Relaxed structures from a DFT study of W at the Σ5 (310)[001] symmetric tilt grain boundary in fcc Ir

They can include metastable forms and reference structures, such as a clean host or a free molecule. Learned potentials proposed many of the starting structures, and made any amorphous part.

A bicrystal and its third vector (Ir175W), relaxed in r2SCAN:
176
Lattice="7.69 6.0794 -0.0004 -7.69 6.0794 -0.0003 -0.0002 -0.0014 27.5607" pbc="T T T"
Ir -0.963 2.522 0.593
Ir 2.883 2.522 0.591
Ir -0.963 8.604 0.592
Ir 2.882 8.602 0.591
Ir -6.728 6.665 1.085
Ir -2.884 6.669 1.089
Ir 0.958 6.669 1.089
Ir 4.802 6.665 1.085
Ir -4.806 4.862 1.809
Ir -0.963 4.863 1.811
Ir 2.881 4.862 1.808
Ir -0.963 10.944 1.809
Ir -2.885 3.013 2.316
Ir 0.959 3.013 2.315
Ir -2.885 9.094 2.316
Ir 0.959 9.094 2.316
Ir -0.963 1.217 2.92
Ir -4.807 7.298 2.914
Ir -0.963 7.296 2.916
Ir 2.881 7.298 2.915
Ir -6.731 5.444 3.537
Ir -2.886 5.444 3.54
Ir 0.961 5.444 3.539
Ir 4.805 5.444 3.537
Ir -0.963 3.634 4.186
Ir 2.884 3.635 4.182
Ir -0.963 9.712 4.188
Ir 2.88 9.714 4.182
Ir 0.966 1.822 4.758
Ir -2.886 7.901 4.758
Ir 0.961 7.901 4.758
Ir 4.798 7.901 4.758
Ir 6.727 6.079 5.341
Ir -4.81 6.064 5.361
Ir -0.963 6.071 5.361
Ir 2.884 6.064 5.361
Ir -2.886 4.254 5.974
Ir 0.96 4.254 5.974
Ir 4.806 4.255 5.981
Ir 0.958 10.335 5.981
Ir -0.963 2.406 6.606
Ir 2.872 2.41 6.59
Ir -0.963 8.492 6.604
Ir 2.893 8.489 6.59
Ir -6.731 6.692 7.177
Ir -2.884 6.698 7.178
Ir 0.959 6.698 7.178
Ir 4.806 6.692 7.178
Ir -0.963 4.835 7.797
Ir -4.811 4.858 7.807
Ir 2.886 4.858 7.807
Ir -0.963 10.915 7.811
Ir -2.888 3.036 8.421
Ir 0.963 3.036 8.421
Ir -2.878 9.12 8.427
Ir 0.953 9.12 8.427
Ir -0.963 1.207 9.024
Ir -4.79 7.301 9.022
Ir -0.963 7.303 9.03
Ir 2.865 7.301 9.022
Ir -6.751 5.46 9.595
Ir -2.889 5.48 9.593
Ir 0.963 5.48 9.593
Ir 4.826 5.46 9.595
Ir -0.963 3.663 10.244
Ir 2.879 3.665 10.235
Ir 2.885 9.745 10.235
W -0.963 9.74 10.319
Ir 0.958 1.809 10.868
Ir -2.871 7.905 10.859
Ir 0.946 7.905 10.859
Ir 4.807 7.888 10.868
Ir 6.727 6.094 11.446
Ir -4.826 6.089 11.469
Ir -0.963 6.093 11.47
Ir 2.901 6.089 11.469
Ir -2.89 4.251 11.964
Ir 0.964 4.25 11.964
Ir 4.784 4.252 11.978
Ir 0.981 10.331 11.978
Ir 2.88 2.432 12.686
Ir -0.963 2.501 12.721
Ir -0.963 8.512 12.7
Ir 2.884 8.511 12.685
Ir -6.737 6.597 13.192
Ir -2.895 6.583 13.187
Ir 0.97 6.583 13.187
Ir 4.812 6.597 13.192
Ir -2.887 3.554 14.374
Ir 0.961 3.554 14.374
Ir -2.885 9.625 14.381
Ir 0.959 9.625 14.381
Ir -4.811 5.48 14.87
Ir -0.963 5.488 14.868
Ir 2.885 5.48 14.87
Ir 6.727 5.486 14.88
Ir 0.956 1.211 15.593
Ir -2.887 7.287 15.59
Ir 0.961 7.287 15.59
Ir 4.808 7.291 15.593
Ir -0.963 3.059 16.096
Ir 2.881 3.059 16.097
Ir -0.963 9.138 16.099
Ir 2.883 9.139 16.097
Ir -2.887 4.854 16.697
Ir 0.961 4.854 16.696
Ir 4.805 4.854 16.699
Ir 0.959 10.934 16.698
Ir -4.809 6.708 17.321
Ir -0.963 6.706 17.32
Ir 2.883 6.708 17.321
Ir 6.727 6.709 17.323
Ir -2.885 2.438 17.97
Ir 0.959 2.438 17.97
Ir -2.885 8.517 17.969
Ir 0.959 8.517 17.969
Ir -4.808 4.251 18.538
Ir -0.963 4.252 18.537
Ir 2.881 4.251 18.537
Ir -0.963 10.331 18.538
Ir -6.73 6.083 19.142
Ir -2.885 6.083 19.141
Ir 0.959 6.083 19.141
Ir 4.804 6.083 19.143
Ir -0.963 1.816 19.76
Ir -4.809 7.895 19.757
Ir -0.963 7.895 19.757
Ir 2.882 7.895 19.758
Ir -2.885 3.66 20.388
Ir 0.959 3.66 20.388
Ir -2.886 9.739 20.387
Ir 0.959 9.739 20.387
Ir -4.808 5.453 20.956
Ir -0.963 5.454 20.955
Ir 2.882 5.453 20.956
Ir 6.727 5.454 20.957
Ir 0.959 1.218 21.585
Ir -2.886 7.297 21.585
Ir 0.959 7.297 21.585
Ir 4.804 7.297 21.585
Ir -0.963 3.031 22.203
Ir 2.882 3.03 22.201
Ir -0.963 9.11 22.201
Ir 2.882 9.11 22.201
Ir -2.885 4.862 22.807
Ir 0.959 4.862 22.806
Ir 4.804 4.862 22.806
Ir 0.96 10.941 22.806
Ir -4.808 6.675 23.373
Ir -0.963 6.674 23.374
Ir 2.881 6.675 23.373
Ir 6.727 6.675 23.374
Ir -2.886 2.405 24.022
Ir 0.959 2.405 24.022
Ir -2.886 8.485 24.021
Ir 0.959 8.485 24.021
Ir -4.808 4.259 24.646
Ir -0.963 4.258 24.646
Ir 2.881 4.259 24.645
Ir -0.963 10.338 24.646
Ir -6.731 6.054 25.245
Ir -2.885 6.054 25.247
Ir 0.959 6.054 25.246
Ir 4.804 6.054 25.245
Ir -4.808 7.903 25.749
Ir -0.963 7.903 25.75
Ir 2.881 7.903 25.749
Ir -0.963 1.824 25.751
Ir -2.886 3.63 26.475
Ir 0.96 3.63 26.475
Ir -2.886 9.708 26.471
Ir 0.96 9.708 26.471
Ir -4.809 5.564 26.969
Ir -0.963 5.562 26.97
Ir 2.882 5.564 26.968
Ir 6.727 5.563 26.969

A bicrystal and its third vector (Ir43W), relaxed in r2SCAN:
44
Lattice="3.845 0 0 0 6.0794 -0.0023 0.0003 -0.0104 27.5791" pbc="T T T"
Ir 2.884 2.519 0.591
Ir 0.962 0.584 1.084
Ir 2.885 4.86 1.804
Ir 0.962 3.009 2.316
Ir 2.884 1.211 2.915
Ir 0.962 5.438 3.535
Ir 2.885 3.629 4.178
Ir 0.962 1.82 4.77
Ir 2.885 6.066 5.347
Ir 0.962 4.246 5.979
Ir 2.885 2.392 6.579
Ir 0.962 0.598 7.189
Ir 2.885 4.82 7.809
Ir 0.962 3.028 8.436
Ir 2.885 1.241 9.029
Ir 0.962 5.447 9.599
W 2.885 3.653 10.31
Ir 0.962 1.831 10.864
Ir 2.884 6.068 11.47
Ir 0.962 4.261 11.985
Ir 2.884 2.462 12.712
Ir 0.962 0.518 13.201
Ir 0.96 3.539 14.402
Ir 2.883 5.472 14.891
Ir 0.96 1.199 15.606
Ir 2.883 3.05 16.116
Ir 0.96 4.844 16.709
Ir 2.882 0.619 17.338
Ir 0.96 2.428 17.986
Ir 2.882 4.243 18.557
Ir 0.96 -0.004 19.158
Ir 2.882 1.809 19.774
Ir 0.96 3.652 20.403
Ir 2.882 5.446 20.975
Ir 0.96 1.211 21.602
Ir 2.882 3.025 22.22
Ir 0.96 4.855 22.821
Ir 2.882 0.59 23.391
Ir 0.96 2.4 24.038
Ir 2.882 4.253 24.665
Ir 0.96 6.048 25.262
Ir 2.882 1.816 25.765
Ir 0.96 3.621 26.491
Ir 2.883 5.555 26.984
